Relaxed surfaces of TlS (Fm-3m)

Miller indices refer to the conventional cell with roughly a = 5.8 Å. A slab's termination, or an adsorbate's site, needn't be the most stable one. Unless it was free, the lattice is the bulk crystal's, which may come from another functional.

A (111) slab (10 S and 10 Tl atoms), relaxed in r2SCAN with the first 10 atoms held:
20
Lattice="4.0973 0 0 0 7.0967 0 0 0 31.127" pbc="T T F"
S 0 0 12.218
S 2.049 3.548 12.218
Tl 2.049 1.183 13.891
Tl 0 4.731 13.891
S 0 2.366 15.563
S 2.049 5.914 15.563
Tl 0 0 17.236
Tl 2.049 3.548 17.236
S 2.049 1.183 18.909
S 0 4.731 18.909
Tl 0 7.058 7.292
S 2.049 1.072 9.089
S 0 4.795 9.17
Tl 0 2.379 10.567
Tl 2.049 5.876 10.565
Tl 0 2.352 20.56
Tl 2.049 5.952 20.562
S 2.049 3.659 22.038
S 0 7.032 21.957
Tl 0 4.769 23.835

A (111) slab (5 S and 5 Tl atoms), relaxed in r2SCAN with the first 4 atoms held:
10
Lattice="4.0973 0 0 -2.0486 3.5483 0 0 0 29.4543" pbc="T T F"
Tl 0 2.366 12.218
S 0 0 13.891
Tl 2.049 1.183 15.563
S 0 2.366 17.236
S 0 2.366 7.627
Tl 0 0 8.802
S 2.049 1.183 10.651
Tl 0 0 18.937
S 2.049 1.183 20.688
Tl 0 2.366 22.377

A (100) slab (5 S and 5 Tl atoms), relaxed in r2SCAN:
10
Lattice="4.0973 0 0 0 4.0973 0 0 0 25.9888" pbc="T T F"
Tl 0 0 7.131
S 2.049 2.049 7.059
S 0 0 10.021
Tl 2.049 2.049 9.988
Tl 0 0 12.994
S 2.049 2.049 12.994
S 0 0 15.968
Tl 2.049 2.049 16
Tl 0 0 18.858
S 2.049 2.049 18.93

A (331) slab (24 S and 24 Tl atoms), relaxed in r2SCAN with the first 22 atoms held:
48
Lattice="8.1945 0 0 2.0486 8.9298 0 0 0 30.3519" pbc="T T F"
S 2.049 7.05 11.853
S 6.146 7.05 11.853
Tl 2.049 4.23 12.517
Tl 6.146 4.23 12.517
S 2.049 1.41 13.182
S 6.146 1.41 13.182
Tl 4.097 7.52 13.847
Tl 8.195 7.52 13.847
S 4.097 4.7 14.511
S 8.195 4.7 14.511
Tl 4.097 1.88 15.176
Tl 8.195 1.88 15.176
S 2.049 7.99 15.841
S 6.146 7.99 15.841
Tl 2.049 5.17 16.505
Tl 6.146 5.17 16.505
S 2.049 2.35 17.17
S 6.146 2.35 17.17
Tl 4.097 8.46 17.835
Tl 8.195 8.46 17.835
S 4.097 5.64 18.499
S 8.195 5.64 18.499
Tl 7.89 0.075 7.252
S 1.53 6.309 8.198
S 5.591 6.315 8.195
Tl 1.992 3.352 8.33
Tl 6.077 3.454 8.32
S 1.677 0.468 9.495
S 5.916 0.47 9.484
Tl 7.695 6.738 9.711
Tl 3.683 6.685 9.817
S 3.972 3.711 10.534
S 8.108 3.735 10.552
Tl 3.887 1.009 11.155
Tl 7.974 1.054 11.192
Tl 4.318 2.706 19.16
Tl 8.405 2.751 19.197
S 0.126 0.049 19.818
S 4.184 0.025 19.8
Tl 2.463 6.004 20.535
Tl 6.646 5.952 20.641
S 2.42 3.292 20.857
S 6.375 3.29 20.868
Tl 6.215 0.306 22.032
Tl 2.105 0.408 22.022
S 4.615 6.381 22.154
S 8.75 6.375 22.157
Tl 4.402 3.685 23.1

A (210) slab (24 S and 24 Tl atoms), relaxed in r2SCAN:
48
Lattice="5.7944 0 0 0 12.9567 0 0 0 29.948" pbc="T T F"
Tl 0 12.815 6.894
S 2.897 12.272 7.702
Tl 0 9.132 8.118
Tl 2.897 2.004 8.65
S 0 2.197 8.694
S 2.897 8.608 8.954
Tl 0 5.208 9.052
Tl 2.897 11.093 9.896
S 2.897 4.846 10.107
S 0 11.353 10.121
Tl 2.897 7.276 11.088
Tl 0 1.08 11.157
S 0 7.586 11.249
S 2.897 1.096 11.386
Tl 2.897 3.701 12.443
Tl 0 10.06 12.39
S 2.897 10.312 12.422
S 0 3.71 12.549
Tl 0 6.31 13.629
S 2.897 6.439 13.642
S 0 12.863 13.752
Tl 2.897 12.862 13.761
S 0 9.082 14.93
Tl 0 2.592 14.998
S 2.897 2.579 15.018
Tl 2.897 9.069 14.95
Tl 0 11.756 16.187
S 2.897 11.755 16.196
S 0 5.222 16.306
Tl 2.897 5.351 16.319
S 2.897 7.951 17.399
S 0 1.349 17.526
Tl 0 7.96 17.505
Tl 2.897 1.601 17.558
S 0 10.565 18.562
S 2.897 4.075 18.699
Tl 2.897 10.581 18.791
Tl 0 4.386 18.86
S 2.897 0.308 19.827
S 0 6.815 19.841
Tl 0 0.568 20.052
Tl 2.897 6.453 20.896
S 0 3.053 20.994
S 2.897 9.464 21.254
Tl 0 9.657 21.298
Tl 2.897 2.529 21.83
S 0 12.345 22.246
Tl 2.897 11.803 23.054
